Relaxed crystal structures

LiY(CN2)2 (Pbcn), relaxed in r2SCAN+rVV10:
{"group": "Pbcn", "cell": {"a": 9.818, "b": 6.901, "c": 6.025}, "sites": [["Li", "4c", 0, 0.1131, 0.25], ["Y", "4c", 0, 0.6431, 0.25], ["C", "8d", 0.2485, 0.1126, 0.5799], ["N", "8d", 0.1257, 0.39, 0.0781], ["N", "8d", 0.1246, 0.1143, 0.5812]]}

LiSCN (Pnma), relaxed in r2SCAN+rVV10:
{"group": "Pnma", "cell": {"a": 12.268, "b": 3.63, "c": 5.246}, "sites": [["Li", "4c", 0.0943, 0.25, 0.9591], ["S", "4c", 0.8139, 0.25, 0.3545], ["C", "4c", 0.8897, 0.25, 0.6074], ["N", "4c", 0.9429, 0.25, 0.7949]]}

LiAuI2 (C2/c), relaxed in r2SCAN+rVV10:
{"group": "C2/c", "cell": {"a": 7.332, "b": 4.879, "c": 14.096, "beta": 93.41}, "sites": [["Li", "4e", 0, 0.2815, 0.25], ["Au", "4c", 0.25, 0.25, 0], ["I", "8f", 0.8134, -0.0816, 0.3635]]}

LiHgSI (Pna21), relaxed in r2SCAN+rVV10:
{"group": "Pna2_1", "cell": {"a": 7.551, "b": 8.399, "c": 7.05}, "sites": [["Li", "4a", 0.0805, 0.616, 0], ["Hg", "4a", 0.012, 0.0223, 0.1368], ["S", "4a", 0.1085, 0.1575, 0.4121], ["I", "4a", 0.1185, 0.639, 0.3987]]}

LiAuI2 (F222), relaxed in r2SCAN+rVV10:
{"group": "F222", "cell": {"a": 13.111, "b": 13.547, "c": 11.748}, "sites": [["Li", "4a", 0, 0, 0], ["Li", "8g", 0, 0, 0.2972], ["Li", "4c", 0.25, 0.25, 0.25], ["Au", "16k", 0.9888, 0.7603, 0.1245], ["I", "16k", 0.1266, 0.8972, 0.1477], ["I", "16k", 0.8521, 0.6223, 0.0998]]}

Li2AuI3 (C222), relaxed in r2SCAN+rVV10:
{"group": "C222", "cell": {"a": 19.274, "b": 6.385, "c": 6.376}, "sites": [["Li", "4e", 0.3343, 0, 0], ["Li", "4f", 0.1683, 0, 0.5], ["Au", "4e", 0.0756, 0, 0], ["I", "8l", 0.084, 0.2837, 0.2866], ["I", "4k", 0.25, 0.25, 0.7561]]}

LiAuI2 (I-42m), relaxed in r2SCAN+rVV10:
{"group": "I-42m", "cell": {"a": 6.381, "c": 12.938}, "sites": [["Li", "4d", 0, 0.5, 0.25], ["Au", "4e", 0, 0, 0.1121], ["I", "8i", 0.2856, 0.2856, 0.1249]]}

Li3Au2I5 (C2221), relaxed in r2SCAN+rVV10:
{"group": "C222_1", "cell": {"a": 32.276, "b": 6.385, "c": 6.368}, "sites": [["Li", "4a", 0.0504, 0, 0], ["Li", "4a", 0.4512, 0, 0], ["Li", "4a", 0.25, 0, 0], ["Au", "4a", 0.8957, 0, 0], ["Au", "4a", 0.8055, 0, 0], ["I", "4b", 0, 0.7561, 0.25], ["I", "8c", 0.9007, 0.2869, 0.2838], ["I", "8c", 0.8003, 0.7143, 0.2858]]}

Li3Au2I5 (C2221), relaxed in r2SCAN:
{"group": "C222_1", "cell": {"a": 32.893, "b": 6.477, "c": 6.478}, "sites": [["Li", "4a", 0.0493, 0, 0], ["Li", "4a", 0.4519, 0, 0], ["Li", "4a", 0.2501, 0, 0], ["Au", "4a", 0.8956, 0, 0], ["Au", "4a", 0.8062, 0, 0], ["I", "4b", 0, 0.7545, 0.25], ["I", "8c", 0.9024, 0.282, 0.2797], ["I", "8c", 0.7994, 0.719, 0.2814]]}

Li3Au2I5 (C222), relaxed in r2SCAN+rVV10:
{"group": "C222", "cell": {"a": 31.321, "b": 6.457, "c": 6.454}, "sites": [["Li", "2b", 0, 0.5, 0], ["Li", "2d", 0, 0, 0.5], ["Li", "4e", 0.3008, 0, 0], ["Li", "4f", 0.2007, 0, 0.5], ["Au", "4e", 0.0483, 0, 0], ["Au", "4e", 0.1421, 0, 0], ["I", "8l", 0.051, 0.2834, 0.2832], ["I", "8l", 0.1498, 0.2803, 0.7168], ["I", "4k", 0.25, 0.25, 0.2444]]}

Li3Au2I5 (C222), relaxed in r2SCAN+rVV10:
{"group": "C222", "cell": {"a": 32.352, "b": 6.37, "c": 6.502}, "sites": [["Li", "2a", 0, 0, 0], ["Li", "2d", 0, 0, 0.5], ["Li", "4e", 0.2016, 0, 0], ["Li", "4f", 0.298, 0, 0.5], ["Au", "8l", 0.1001, 0.0004, 0.7271], ["I", "8l", 0.043, 0.281, 0.7493], ["I", "8l", 0.1553, 0.7141, 0.7812], ["I", "4k", 0.25, 0.25, 0.747]]}

Li2AuI3 (P-42m), relaxed in r2SCAN+rVV10:
{"group": "P-42m", "cell": {"a": 6.446, "c": 18.791}, "sites": [["Li", "2e", 0.5, 0, 0], ["Li", "4m", 0, 0.5, 0.3338], ["Li", "1c", 0, 0, 0.5], ["Li", "1b", 0.5, 0.5, 0.5], ["Au", "2g", 0, 0, 0.0806], ["Au", "2g", 0, 0, 0.237], ["I", "4n", 0.2836, 0.2836, 0.0851], ["I", "4n", 0.2821, 0.2821, 0.75], ["I", "4n", 0.2485, 0.2485, 0.4174]]}

Li2AuI3 (P-421m), relaxed in r2SCAN+rVV10:
{"group": "P-42_1m", "cell": {"a": 6.379, "c": 19.289}, "sites": [["Li", "2a", 0, 0, 0], ["Li", "4d", 0, 0, 0.3354], ["Li", "2c", 0, 0.5, 0.5024], ["Au", "2c", 0, 0.5, 0.0927], ["Au", "2c", 0, 0.5, 0.2434], ["I", "4e", 0.2857, 0.7857, 0.0841], ["I", "4e", 0.2149, 0.7149, 0.7478], ["I", "4e", 0.246, 0.746, 0.4183]]}
